Relaxed surfaces of Zr6AlO (R-3)

Miller indices refer to the conventional cell with roughly a = 8.5 Å, c = 7.7 Å. A slab's termination, or an adsorbate's site, needn't be the most stable one. Unless it was free, the lattice is the bulk crystal's, which may come from another functional.

A (3-2-12) slab (5 Al, 5 O and 30 Zr atoms), relaxed in r2SCAN:
40
Lattice="7.0656 0 0 -1.5495 9.9927 0 0 0 24.3109" pbc="T T F"
O 6.225 4.973 7.467
Zr 5.655 2.76 7.67
Zr 2.756 8.504 7.728
Zr 2.62 1.422 7.759
Zr 1.286 4.319 7.846
Zr -0.225 7.15 7.807
Zr 4.115 5.629 7.862
Al 5.493 9.926 7.919
Zr 4.887 0.75 9.795
Zr 0.661 9.179 9.845
Zr 6.26 4.842 9.903
Al 1.95 6.402 9.861
Zr 4.716 7.867 9.884
O 2.748 1.416 9.976
Zr 0.561 2.069 9.968
Zr 3.374 3.586 9.952
Zr -0.143 7.166 12.011
Zr 1.232 4.409 12.099
Zr 4.188 5.585 12.077
Zr 6.844 0.026 12.234
Zr 2.735 1.202 12.212
Al 5.516 2.805 12.155
O 4.741 7.802 12.155
Zr 2.56 8.437 12.3
Zr 3.406 3.542 14.343
O 1.218 4.195 14.335
Zr 4.772 0.769 14.407
Zr 0.593 2.025 14.359
Zr 4.767 7.736 14.427
Al 0.467 9.201 14.449
Zr 6.145 4.861 14.516
Zr 1.756 6.425 14.465
Al 3.989 5.678 16.392
Zr 5.367 9.975 16.449
Zr 2.68 1.292 16.465
Zr 2.642 8.454 16.504
Zr 5.377 2.851 16.641
Zr 1.346 4.189 16.552
Zr -0.339 7.1 16.583
O 4.807 0.638 16.844

A (21-31) slab (8 Al, 8 O and 48 Zr atoms), relaxed in r2SCAN:
64
Lattice="11.0337 0 0 -2.54 11.019 0 0 0 25.4306" pbc="T T F"
O 9.257 3.07 7.87
Zr 8.319 1.457 8.7
Zr 8.513 7.818 8.67
Zr 2.952 1.608 8.827
Zr 2.736 4.622 8.824
Zr 5.746 6.413 8.808
Zr 2.96 8.035 8.804
Al 5.569 0.005 8.91
Zr 0.023 3.272 8.899
Zr 8.196 4.618 8.851
Zr 0.29 6.425 8.897
Zr 5.46 3.331 8.996
Zr 0.225 9.521 8.971
Zr 5.903 9.463 9.045
Al -2.514 10.966 8.974
O -0.79 7.918 10.128
O 4.754 7.917 10.152
Zr 1.03 1.586 11.204
Zr 6.513 1.661 11.223
Zr 3.684 6.244 11.218
Zr 9.235 6.234 11.261
Zr 3.757 0.078 11.379
Zr 9.283 0.103 11.441
Al 0.999 4.78 11.388
Al 6.497 4.796 11.406
Zr 3.776 3.246 11.496
Zr 9.377 3.248 11.538
Zr -1.825 9.363 11.476
Zr 3.737 9.411 11.505
Zr 6.518 7.928 11.584
Zr 1.002 7.97 11.558
O 2.767 1.603 12.723
O 8.267 1.656 12.707
Zr 1.976 6.35 13.847
Zr 1.657 0.011 13.893
Zr 7.258 0.013 13.934
Zr 4.757 4.867 13.926
Zr 7.492 6.308 13.873
Zr 1.751 3.156 13.99
Zr -0.715 4.915 13.955
Al 1.997 9.482 14.025
Al 7.495 9.498 14.042
Zr 7.277 3.181 14.052
Zr 4.521 1.598 14.208
Zr 10.004 1.673 14.227
Zr -0.741 8.044 14.17
Zr 4.81 8.034 14.213
O 3.74 6.361 15.279
O 9.284 6.36 15.303
Zr 2.591 4.815 16.385
Zr 3.033 10.947 16.434
Al -0.026 3.312 16.456
Al 5.465 3.254 16.521
Zr 8.268 4.757 16.46
Zr 8.203 7.853 16.534
Zr 8.471 11.006 16.531
Zr 8.082 1.651 16.604
Zr 5.533 6.242 16.626
Zr 2.747 7.865 16.623
Zr 0.297 9.66 16.58
Zr 5.758 9.656 16.607
Zr 2.715 1.802 16.731
Zr -0.019 6.46 16.76
O 1.777 0.189 17.561

A (0001) slab (10 Al, 10 O and 60 Zr atoms), relaxed in r2SCAN:
80
Lattice="8.4746 0 0 0 14.6785 0 0 0 27.7433" pbc="T T F"
O 0.028 0.016 7.994
Zr 0.595 1.849 8.736
Zr 1.309 13.252 8.697
Zr 6.636 14.246 8.739
Zr 3.792 0.667 8.842
Zr 2.985 3.834 8.804
Al 0.031 4.891 8.843
Zr 7.962 7.968 8.842
Zr 4.921 8.906 8.825
Zr 1.787 10.208 8.795
Al 4.233 12.269 8.761
Zr 6.082 3.044 8.911
Zr 5.271 5.967 8.862
Zr 2.489 7.125 8.854
Zr 7.053 11.046 8.878
O 4.25 2.467 10.06
O 8.468 9.785 10.066
Zr 3.772 10.383 11.215
Zr 0.459 11.651 11.246
Zr 5.619 1.118 11.279
Zr 2.43 1.948 11.281
Zr 8.044 3.046 11.338
Zr 1.849 5.438 11.275
Zr 7.1 6.2 11.28
Zr 1.323 8.481 11.342
Zr 6.053 12.759 11.312
Zr 2.863 13.575 11.276
Al 0.002 0.002 11.358
Zr 4.721 4.266 11.369
Al 4.237 7.351 11.367
Zr 6.641 9.281 11.353
O 4.212 12.225 12.536
O 0.02 4.906 12.575
Zr 1.395 3.588 13.834
Zr 5.543 10.911 13.839
Zr 2.391 11.707 13.793
Zr 4.675 14.065 13.807
Zr 1.784 0.509 13.874
Zr 7.079 1.305 13.909
Al 4.237 2.446 13.872
Zr 6.691 4.384 13.869
Zr 3.799 5.507 13.936
Zr 0.476 6.73 13.857
Zr 2.932 8.66 13.904
Al 0 9.786 13.872
Zr 7.998 12.841 13.886
Zr 6.084 7.864 13.951
O 4.263 7.347 15.208
O 8.455 14.665 15.168
Zr 3.754 0.627 16.374
Zr 0.43 1.847 16.405
Al 8.472 4.891 16.385
Zr 2.422 6.812 16.432
Zr 1.833 10.291 16.39
Zr 7.152 11.09 16.401
Al 4.238 12.221 16.376
Zr 6.045 2.945 16.463
Zr 2.855 3.775 16.464
Zr 5.612 5.997 16.468
Zr 8.016 7.921 16.497
Zr 4.703 9.188 16.529
Zr 1.374 13.371 16.463
Zr 6.626 14.133 16.468
O 4.225 2.426 17.683
O 0.007 9.786 17.678
Zr 2.393 1.849 18.833
Al 8.443 0.002 18.9
Zr 5.49 1.058 18.939
Zr 4.683 4.226 18.901
Zr 1.422 8.525 18.865
Zr 6.688 9.363 18.948
Zr 3.554 10.665 18.918
Zr 0.513 11.603 18.901
Zr 5.986 12.446 18.889
Zr 3.204 13.605 18.881
Zr 7.88 3.044 19.007
Zr 1.838 5.325 19.005
Zr 7.166 6.319 19.047
Al 4.242 7.303 18.982
O 8.446 4.877 19.749

A (21-31) slab (4 Al, 4 O and 24 Zr atoms), relaxed in r2SCAN with the first 16 atoms held:
32
Lattice="5.5168 0 0 -2.54 11.019 0 0 0 24.2863" pbc="T T F"
Zr 1.019 1.557 10.108
Zr 3.676 6.255 10.13
Zr 3.809 0.139 10.213
Al 0.992 4.759 10.267
Zr -1.825 9.38 10.321
Zr 3.826 3.264 10.405
Zr 0.965 7.962 10.427
O 2.758 1.629 11.571
Zr 2.012 6.316 12.715
Zr -0.849 11.014 12.737
Zr -0.715 4.898 12.821
Zr 1.708 3.12 12.929
Al 1.985 9.519 12.875
Zr 4.498 1.702 13.034
Zr -0.699 8.023 13.012
O 3.751 6.389 14.179
Zr 2.949 7.916 7.614
Zr 2.99 1.606 7.703
Zr 0.239 6.386 7.737
Zr 0.024 3.29 7.843
Zr 2.708 4.597 7.781
Al -2.473 11 7.751
Zr 0.265 9.532 7.856
O -0.775 7.924 8.984
Zr 0.043 0.074 15.312
Zr 2.597 4.827 15.29
Al -0.044 3.313 15.361
Zr 2.722 7.9 15.412
Zr 0.258 9.669 15.503
Zr -0.033 6.401 15.612
Zr 2.829 1.819 15.661
O 1.8 0.228 16.438

A (22-43) slab (14 Al, 14 O and 84 Zr atoms), relaxed in r2SCAN:
112
Lattice="13.9126 0 0 2.0144 13.9869 0 0 0 26.4047" pbc="T T F"
O 1.122 3.098 7.827
Zr 11.279 6.216 7.767
Zr 13.916 13.006 7.99
Zr 8.838 12.193 8.13
Zr 7.924 5.139 8.201
Zr 1.096 5.057 8.343
Zr 2.764 11.851 8.266
Al 10.422 3.705 8.519
Zr 13.185 2.563 8.608
Zr 6.323 10.45 8.604
Al 11.637 10.951 8.597
Zr 5.326 3.42 8.669
Zr 14.588 9.851 8.823
Zr 7.962 2.068 8.862
Zr 9.197 9.235 8.877
O 5.901 5.528 8.966
O 6.884 12.525 9.031
Zr 2.443 2.162 9.208
Zr 3.585 9.063 9.219
Zr 5.212 0.609 9.748
Zr 6.223 7.614 9.722
Zr 12.157 8.177 9.728
Zr 11.041 1.04 9.874
Al 13.869 0.027 10.04
Zr 3.837 5.742 10.064
Zr 4.85 12.755 10.091
Zr 9.635 6.365 10.246
Al 1.025 7.1 10.245
Zr 10.574 13.262 10.186
Zr 12.514 5.074 10.331
Zr 13.448 12.046 10.641
O 9.013 1.398 10.778
O 10.19 8.437 10.784
Zr 6.887 4.858 10.977
Zr 7.887 11.836 10.991
Zr 2.539 11.137 11.247
Zr 1.528 4.189 11.292
Zr 9.56 3.504 11.375
Al 4.35 2.995 11.491
Al 5.398 9.983 11.466
Zr 10.643 10.562 11.453
Zr 12.962 2.275 11.826
Zr 8.168 8.766 11.77
Zr 7.109 1.768 11.862
Zr 13.973 9.282 11.918
Zr 2.965 8.108 12.032
Zr 1.924 1.053 12.054
O 13.466 4.405 12.366
O 14.563 11.392 12.512
Zr 10.214 0.731 12.643
Zr 11.267 7.82 12.662
Zr 5.941 7.078 12.82
Zr 4.965 0.045 12.978
Zr 13.988 6.485 13.103
Zr 15.069 13.499 13.079
Al 8.755 5.879 13.183
Al 9.753 12.871 13.222
Zr 3.439 5.25 13.326
Zr 4.52 12.265 13.302
Zr 11.528 4.718 13.427
Zr 12.567 11.672 13.585
Zr 7.241 10.93 13.743
Zr 6.28 4.032 13.762
O 3.945 7.357 13.893
O 3.028 0.359 14.038
Zr 0.658 3.71 14.351
Zr 1.63 10.642 14.373
Zr 9.384 2.995 14.543
Zr 4.535 9.468 14.486
Zr 3.532 2.488 14.579
Zr 10.34 9.984 14.634
Al 12.143 1.768 14.914
Al 13.11 8.767 14.939
Zr 6.934 1.259 15.029
Zr 7.865 8.188 14.952
Zr 1.053 0.574 15.113
Zr 2.056 7.613 15.157
Zr 10.621 6.914 15.413
Zr 11.621 13.892 15.428
O 7.48 3.365 15.626
O 8.318 10.313 15.621
Zr 5.06 6.704 15.763
Zr 5.994 13.676 16.073
Zr 7.934 5.487 16.218
Al 3.57 11.65 16.159
Zr 8.873 12.385 16.159
Zr 13.658 5.995 16.313
Zr 14.671 13.008 16.341
Al 2.624 4.736 16.364
Zr 5.453 3.723 16.531
Zr 11.281 4.154 16.657
Zr 6.351 10.573 16.677
Zr 12.285 11.136 16.683
Zr 14.05 2.601 17.196
Zr 14.924 9.687 17.186
O 11.624 6.225 17.374
O 12.607 13.222 17.439
Zr 8.531 2.695 17.542
Zr 9.312 9.514 17.528
Zr 3.921 8.898 17.581
Zr 11.167 1.344 17.736
Zr 3.309 2.2 17.797
Al 6.871 7.799 17.807
Zr 12.186 8.299 17.8
Al 6.072 1.058 17.886
Zr 1.831 6.899 18.139
Zr 3.5 13.693 18.062
Zr 10.585 13.611 18.204
Zr 9.67 6.557 18.274
Zr 4.592 5.744 18.415
O 1.459 1.665 18.578
Zr 7.229 12.534 18.638

A (10-10) slab (5 Al, 5 O and 30 Zr atoms), relaxed in r2SCAN:
40
Lattice="7.646 0 0 0 8.4746 0 0 0 27.0513" pbc="T T F"
Zr 5.435 7.086 7.789
Zr 2.93 0.174 8.229
Zr 0.073 2.48 8.314
O 1.397 4.036 8.654
Al 5.171 4.142 8.885
Zr 2.636 5.737 8.899
Zr 0.268 7.912 9.471
Zr 5.275 1.218 9.653
Zr 2.621 2.673 9.964
Zr 0.052 4.695 10.364
Zr 5.119 6.674 10.599
O 6.42 8.459 11.141
Al 2.632 8.399 11.168
Zr 0.077 1.784 11.538
Zr 5.163 3.67 11.782
Zr 2.579 5.52 12.099
Zr 7.627 7.041 12.439
Zr 5.107 0.505 12.895
Zr 2.584 2.417 13.059
Al 0 4.237 13.526
O 3.823 4.237 13.526
Zr 5.062 6.058 13.992
Zr 2.539 7.969 14.156
Zr 0.019 1.434 14.612
Zr 5.067 2.954 14.953
Zr 2.483 4.805 15.269
Zr 7.569 6.69 15.513
O 1.226 0.015 15.91
Al 5.014 0.076 15.883
Zr 2.527 1.8 16.453
Zr 7.594 3.78 16.687
Zr 5.025 5.802 17.088
Zr 2.371 7.257 17.398
Zr 7.378 0.562 17.581
Zr 5.01 2.737 18.153
Al 2.475 4.332 18.166
O 6.249 4.439 18.397
Zr 7.572 5.994 18.737
Zr 4.716 8.301 18.822
Zr 2.211 1.389 19.263

A (32-51) slab (7 Al, 7 O and 42 Zr atoms), relaxed in r2SCAN with the first 20 atoms held:
56
Lattice="5.5168 0 0 -0.5554 17.4744 0 0 0 26.6969" pbc="T T F"
Zr 3.826 2.818 11.524
Al 0.992 4.317 11.611
Zr 3.676 5.816 11.698
Zr 0.965 7.46 12.246
O 2.758 1.027 12.433
Zr 3.692 8.878 12.354
Zr 1.269 10.652 12.512
Zr 3.996 12.069 12.62
Zr 1.286 13.713 13.168
Al 3.969 15.213 13.255
Zr 1.136 16.712 13.342
Zr 4.498 0.881 13.891
Zr 1.708 2.299 13.998
O 0.218 11.923 14.077
Zr 4.801 4.073 14.156
Zr 2.012 5.491 14.264
Zr 4.818 7.135 14.812
Al 1.985 8.634 14.9
Zr 4.668 10.133 14.987
Zr 1.958 11.777 15.535
O 3.644 3.118 7.87
Zr 2.651 1.396 8.372
Zr 2.348 15.763 8.401
Al 5.515 0.015 8.573
Zr -0.075 3.117 8.962
Zr 2.678 4.561 8.994
O 1.286 14.157 9.153
Zr 0.206 6.321 9.349
Zr 2.95 7.845 9.425
Zr 0.303 9.376 9.916
Zr 0.269 12.476 10.009
Al 3.037 10.867 10.063
Zr 2.931 14.016 10.679
Zr 0.135 15.432 10.674
O 4.725 7.635 10.807
Zr 3.177 17.15 10.918
Zr 1.015 1.228 11.026
Zr 4.722 13.279 15.613
O 3.751 5.376 15.702
Zr 2.215 14.998 15.766
Zr 4.88 16.455 16.037
Zr 2.695 0.545 16.391
Al 0.017 2.023 16.474
Zr 2.833 3.531 16.635
Zr 0.131 4.994 16.969
Zr 2.728 6.61 17.238
Zr 0.268 8.442 17.377
O 1.183 16.228 17.371
Zr 2.96 9.702 17.514
Zr -0.026 11.384 17.877
Al 2.931 12.987 18.065
Zr 0.237 14.439 18.23
Zr 3.054 15.967 18.612
Zr 3.903 1.599 18.887
Zr 0.995 0.061 19.038
Zr 1.136 2.983 18.966

A (31-42) slab (6 Al, 6 O and 36 Zr atoms), relaxed in r2SCAN:
48
Lattice="5.5168 0 0 -1.5477 15.9924 0 0 0 25.3834" pbc="T T F"
Zr 3.437 5.03 7.725
Zr 3.769 2.187 8.027
Zr 0.777 3.937 8.035
Al 0.925 0.722 8.419
O 0.252 8.71 8.424
Zr -0.664 13.672 8.679
Zr 2.16 15.265 8.715
Zr 2.173 12.119 9.02
Zr -0.778 10.367 9.066
Zr -0.649 7.07 9.326
Zr 2.04 8.942 9.449
O 1.13 13.82 10.028
Al 2.014 5.719 10.084
Zr 1.89 2.654 10.468
Zr 4.658 4.255 10.489
Zr 4.665 1.153 10.883
Zr 0.097 15.446 11.199
Zr 0.107 12.319 11.363
Zr 2.909 14.03 11.441
Al 3.006 10.884 11.667
O 3.65 2.862 11.971
Zr 3.1 7.7 11.973
Zr 0.42 9.416 12.031
Zr 0.328 6.327 12.366
Zr 2.649 4.544 13.018
Zr 2.557 1.456 13.353
Zr -0.123 3.172 13.411
O -0.673 8.009 13.412
Al 3.94 15.98 13.716
Zr 4.037 12.834 13.942
Zr 1.322 14.545 14.021
Zr 1.332 11.418 14.184
Zr 3.828 9.719 14.501
Zr 3.835 6.616 14.895
Zr 1.087 8.218 14.915
Al 0.963 5.152 15.299
O 0.299 13.044 15.355
Zr 0.937 1.929 15.934
Zr 3.626 3.802 16.058
Zr 3.755 0.504 16.317
Zr -0.744 14.745 16.363
Zr -0.731 11.599 16.668
Zr 2.094 13.192 16.704
O 2.725 2.161 16.959
Al 2.052 10.15 16.965
Zr 2.2 6.934 17.349
Zr -0.793 8.685 17.357
Zr -0.46 5.841 17.659

A (32-51) slab (7 Al, 7 O and 42 Zr atoms), relaxed in r2SCAN with the first 22 atoms held:
56
Lattice="5.5168 0 0 -0.5554 17.4744 0 0 0 25.962" pbc="T T F"
Zr 3.692 8.878 10.896
O 2.758 1.027 10.975
Zr 1.269 10.652 11.054
Zr 3.996 12.069 11.162
Zr 1.286 13.713 11.71
Al 3.969 15.213 11.797
Zr 1.136 16.712 11.885
Zr 4.498 0.881 12.433
Zr 1.708 2.299 12.541
O 0.218 11.923 12.62
Zr 4.801 4.073 12.699
Zr 2.012 5.491 12.806
Zr 4.818 7.135 13.354
Al 1.985 8.634 13.442
Zr 4.668 10.133 13.529
Zr 1.958 11.777 14.077
Zr 4.685 13.195 14.185
O 3.751 5.344 14.264
Zr 2.261 14.968 14.343
Zr 4.988 16.386 14.45
Zr 2.834 0.556 14.999
Al 0 2.055 15.086
Zr 5.409 3.323 7.709
Zr 0.09 6.279 7.739
Zr 2.652 4.675 7.774
Zr 2.949 7.829 8
O 1.165 14.083 8.024
Zr 0.334 9.342 8.443
Al 3.004 10.844 8.617
Zr 0.153 12.39 8.565
Zr 2.917 14.085 9.176
Zr 0.147 15.482 9.204
O 4.764 7.626 9.327
Zr 3.228 17.295 9.432
Zr 0.874 1.381 9.714
Zr 3.718 2.869 10.084
Al 0.976 4.368 10.202
Zr 3.761 5.846 10.29
Zr 1.029 7.432 10.722
Zr 2.697 3.565 15.219
Zr 2.736 6.688 15.747
Zr -0.032 5.146 15.781
O 1.213 16.218 15.885
Zr 0.291 8.465 15.991
Zr 2.986 9.789 16.022
Al 2.888 12.993 16.629
Zr 0.068 11.374 16.676
Zr 0.122 14.475 16.767
Zr 2.986 16.024 17.265
Zr 0.771 0.065 17.357
O 4.572 9.662 17.539
Zr 3.794 1.843 17.562
Zr 0.968 3.106 17.733
Zr 3.445 4.851 18.093
Al 0.959 6.431 18.199
Zr 3.828 7.866 18.276

A (32-51) slab (14 Al, 14 O and 84 Zr atoms), relaxed in r2SCAN:
112
Lattice="5.5168 0 0 -1.1109 34.9488 0 0 0 26.5104" pbc="T T F"
Zr 2.527 1.4 7.844
Al 5.2 0.309 7.971
Zr -0.483 20.912 8.047
Zr 5.366 3.217 8.149
Zr 3.169 18.844 8.101
Zr 2.549 4.426 8.255
Zr 2.252 21.933 8.322
Zr 0.225 6.312 8.447
O 1.178 14.042 8.494
Zr -0.275 23.814 8.495
Zr 2.964 7.876 8.576
Zr 2.471 25.319 8.646
O 0.651 31.51 8.612
Zr 0.315 9.315 9.037
Zr -0.18 26.811 9.126
Al 2.979 10.815 9.295
Zr 0.244 12.371 9.27
Al 2.492 28.307 9.348
Zr -0.298 29.826 9.278
Zr 0.175 15.525 9.544
Zr 2.928 14.012 9.672
Zr 2.437 31.485 9.711
Zr -0.321 33.018 9.672
O 4.725 7.589 9.948
Zr 0.408 18.787 10.017
O 4.257 25.081 10.026
Zr 3.123 17.109 10.328
Zr 2.482 34.588 10.251
Zr 0.858 1.34 10.365
Zr 3.663 2.763 10.634
Zr 3.657 5.772 10.732
Zr 3.289 20.271 10.706
Al 0.929 4.347 10.76
Al 0.481 21.828 10.774
Zr 3.204 23.273 10.827
Zr 0.981 7.395 11.351
Zr 0.507 24.911 11.439
Zr 3.708 8.871 11.5
O 2.081 18.569 11.638
Zr 3.235 26.365 11.57
O 2.664 1.036 11.731
Zr 1.157 10.523 11.755
Zr 3.911 12.089 11.814
Zr 0.706 28.034 11.803
Zr 3.463 29.587 11.864
Zr 1.194 13.716 12.181
Zr 0.763 31.193 12.275
Al 3.881 15.176 12.395
Zr 0.941 16.74 12.407
Al 3.392 32.686 12.427
Zr 0.467 34.172 12.568
Zr 4.44 0.869 13.123
Zr 3.816 18.357 13.115
Zr 4.809 4.062 13.228
O 0.174 11.915 13.227
Zr 1.077 19.753 13.195
Zr 1.7 2.31 13.282
Zr 4.321 21.568 13.315
O -0.292 29.406 13.283
Zr 2.069 5.502 13.388
Zr 1.582 22.964 13.396
Zr 4.932 7.149 13.942
Al 2.006 8.635 14.083
Zr 4.457 24.581 14.103
Al 1.518 26.145 14.115
Zr 4.635 10.128 14.235
Zr 4.204 27.605 14.329
Zr 1.935 11.733 14.646
Zr 4.693 13.286 14.707
Zr 1.487 29.232 14.696
O 3.845 5.336 14.779
Zr 4.241 30.797 14.756
Zr 2.163 14.956 14.94
O 3.317 22.751 14.873
Zr 1.69 32.449 15.01
Zr 4.891 16.41 15.072
Zr 4.418 33.925 15.16
Zr 2.194 18.048 15.683
Al -0.6 19.493 15.737
Zr 2.852 0.6 15.778
Al 0.064 2.025 15.751
Zr 2.109 21.05 15.804
Zr 2.846 3.609 15.877
Zr 0.134 5.032 16.146
Zr 2.275 24.211 16.182
Zr 2.916 6.733 16.259
O 1.141 16.239 16.485
Zr -0.526 22.533 16.494
O 0.673 33.731 16.563
Zr 0.203 8.303 16.839
Zr 2.961 9.836 16.799
Zr 2.471 27.308 16.839
Zr -0.294 25.796 16.967
Zr 0.179 11.494 17.232
Al 2.907 13.014 17.163
Zr -0.362 28.95 17.24
Al 2.419 30.505 17.215
Zr 0.061 14.51 17.385
Zr -0.433 32.005 17.473
O 4.747 9.811 17.899
Zr 2.927 16.001 17.864
Zr 2.434 33.445 17.934
Zr 0.156 17.507 18.015
O 4.22 27.279 18.016
Zr 0.767 0.06 18.063
Zr 3.146 19.388 18.188
Zr 3.96 1.946 18.256
Zr 1.143 3.155 18.362
Zr 2.229 22.476 18.41
Al 1.309 6.063 18.54
Zr 0.364 20.409 18.464
Zr 3.982 4.972 18.667

A (5-3-22) slab (14 Al, 14 O and 84 Zr atoms), relaxed in r2SCAN:
112
Lattice="10.1121 0 0 0.2383 20.3467 0 0 0 25.7864" pbc="T T F"
O 4.668 0.654 7.627
Zr 2.697 1.128 7.66
Zr 8.668 11.933 7.732
Al 9.967 0.105 7.947
Zr 6.052 2.094 8.137
Zr 1.296 12.059 8.268
Zr 4.066 13.233 8.296
Zr 9.119 2.97 8.358
Zr 2.124 4.057 8.587
Zr 7.262 14.333 8.575
Zr 0.229 14.844 8.693
O 1.139 16.913 8.847
Zr 5.223 4.885 8.883
O 6.177 6.926 8.885
Zr 8.222 5.967 9.035
Zr 3.239 16.077 8.996
Zr 9.147 17.754 9.061
Zr 4.075 7.701 9.222
Al 6.131 16.959 9.314
Al 1.048 6.777 9.363
Zr 2.023 18.938 9.406
Zr 5.07 19.792 9.403
Zr 10.134 9.682 9.548
Zr 7.146 8.812 9.58
Zr 8.009 0.543 9.894
Zr 3.286 10.779 9.938
Zr 6.291 11.715 9.921
Zr 1.058 1.54 10.162
Zr 4.088 2.572 10.506
Zr 9.289 12.695 10.504
Al 7.161 3.497 10.59
Al 2.186 13.634 10.618
O 2.056 3.492 10.709
O 7.239 13.662 10.668
Zr 10.093 4.423 10.831
Zr 5.123 14.515 10.762
Zr 3.105 5.451 11.202
Zr 8.238 15.614 11.221
Zr 1.036 16.496 11.187
Zr 6.071 6.417 11.303
Zr 4.183 17.583 11.447
Zr 9.23 7.489 11.506
Zr 7.299 18.413 11.509
Zr 2.246 8.296 11.56
Zr 5.312 9.407 11.91
Zr 0.253 19.428 11.861
Al 2.937 0.024 12.04
O 8.028 0.014 12.074
O 3.187 10.251 12.116
Al 8.201 10.287 12.063
Zr 5.897 0.84 12.164
Zr 1.059 11.072 12.189
Zr 8.975 2.019 12.592
Zr 4.112 12.225 12.704
Zr 7.001 13.139 12.822
Zr 1.804 2.993 12.891
Zr 5.298 3.984 12.896
Zr 0.34 14.184 12.964
Zr 3.229 15.098 13.083
Zr 8.239 4.958 13.195
Zr 1.206 6.136 13.623
Zr 6.282 16.251 13.597
Al 4.165 6.953 13.746
O 9.186 6.962 13.712
Al 9.252 17.036 13.723
O 4.153 17.072 13.67
Zr 7.087 7.895 13.925
Zr 2.029 17.916 13.876
Zr 5.095 19.027 14.227
Zr 10.154 8.91 14.277
Zr 3.157 9.74 14.339
Zr 8.223 19.834 14.28
Zr 1.031 0.56 14.483
Zr 3.997 1.525 14.585
Zr 6.305 10.827 14.599
Zr 9.214 11.709 14.566
Zr 7.122 2.554 14.956
Zr 2.218 12.808 15.024
O 5.047 3.484 15.078
O 10.214 13.661 15.119
Al 10.054 3.479 15.196
Al 5.155 13.689 15.169
Zr 3.015 4.404 15.28
Zr 8.164 14.628 15.283
Zr 6.044 5.437 15.624
Zr 4.054 16.544 15.848
Zr 9.205 6.433 15.892
Zr 1.05 15.608 15.866
Zr 7.319 17.641 16.238
Zr 10.307 18.511 16.206
Al 6.054 0.199 16.423
Zr 2.271 7.531 16.383
Zr 5.318 8.385 16.38
Al 1.21 10.364 16.472
Zr 3.265 19.622 16.564
Zr 8.306 9.569 16.725
Zr 8.992 1.01 16.751
Zr 4.102 11.247 16.791
O 0.925 0.05 16.901
Zr 1.879 2.092 16.904
O 6.202 10.41 16.939
Zr 7.111 12.479 17.093
Zr 4.979 2.92 17.2
Zr 10.19 12.991 17.212
Zr 8.096 4.006 17.428
Zr 3.275 14.091 17.491
Zr 6.044 15.264 17.519
Zr 1.05 4.882 17.65
Al 7.247 6.872 17.84
Zr 4.405 5.849 18.126
Zr 8.785 15.39 18.055
O 2.434 6.322 18.159
